Relaxed surfaces of PtAsS2Na (Pca21)

Miller indices refer to the conventional cell with roughly a = 5.8 Å, b = 12.4 Å, c = 5.8 Å. A slab's termination, or an adsorbate's site, needn't be the most stable one. Unless it was free, the lattice is the bulk crystal's, which may come from another functional.

A (010) slab (4 As, 4 Na, 4 Pt and 8 S atoms), relaxed in r2SCAN+rVV10:
20
Lattice="5.7462 0 0 0 5.8599 0 0 0 24.5898" pbc="T T F"
S 3.556 2.266 7.486
S 5.064 5.196 7.486
Pt 2.913 0.074 8.087
Pt 5.706 3.004 8.087
As 0.672 0.792 8.615
As 2.201 3.722 8.615
S 0.142 0.465 10.742
S 2.731 3.395 10.742
Na 3.043 0.492 10.997
Na 5.576 3.422 10.997
Na 0.17 0.492 13.593
Na 2.703 3.422 13.593
S 3.015 0.465 13.848
S 5.604 3.395 13.848
As 3.545 0.792 15.974
As 5.074 3.722 15.974
Pt 0.04 0.074 16.503
Pt 2.833 3.004 16.503
S 0.683 2.266 17.104
S 2.191 5.196 17.104

A (010) slab (8 As, 8 Na, 8 Pt and 16 S atoms), relaxed in r2SCAN+rVV10 with the first 20 atoms held:
40
Lattice="5.7462 0 0 0 5.8599 0 0 0 36.898" pbc="T T F"
Na 0.182 0.473 13.623
Na 2.691 3.403 13.623
S 3.015 0.44 13.858
S 5.604 3.37 13.858
As 3.547 0.807 15.995
As 5.072 3.737 15.995
Pt 0.04 0.088 16.566
Pt 2.833 3.018 16.566
S 0.678 2.282 17.18
S 2.195 5.212 17.18
S 3.551 2.282 19.718
S 5.068 5.212 19.718
Pt 2.913 0.088 20.332
Pt 5.706 3.018 20.332
As 0.674 0.807 20.903
As 2.199 3.737 20.903
S 0.142 0.44 23.04
S 2.731 3.37 23.04
Na 3.055 0.473 23.275
Na 5.564 3.403 23.275
S 3.556 2.284 7.516
S 5.064 5.214 7.516
Pt 2.914 0.093 8.118
Pt 5.706 3.023 8.118
As 0.672 0.812 8.645
As 2.201 3.742 8.645
S 0.144 0.49 10.772
S 2.729 3.42 10.772
Na 3.049 0.52 11.027
Na 5.571 3.45 11.027
Na 0.176 0.52 25.871
Na 2.697 3.45 25.871
S 3.017 0.49 26.126
S 5.602 3.42 26.126
As 3.545 0.812 28.253
As 5.074 3.742 28.253
Pt 0.041 0.093 28.78
Pt 2.832 3.023 28.78
S 0.683 2.284 29.382
S 2.191 5.214 29.382
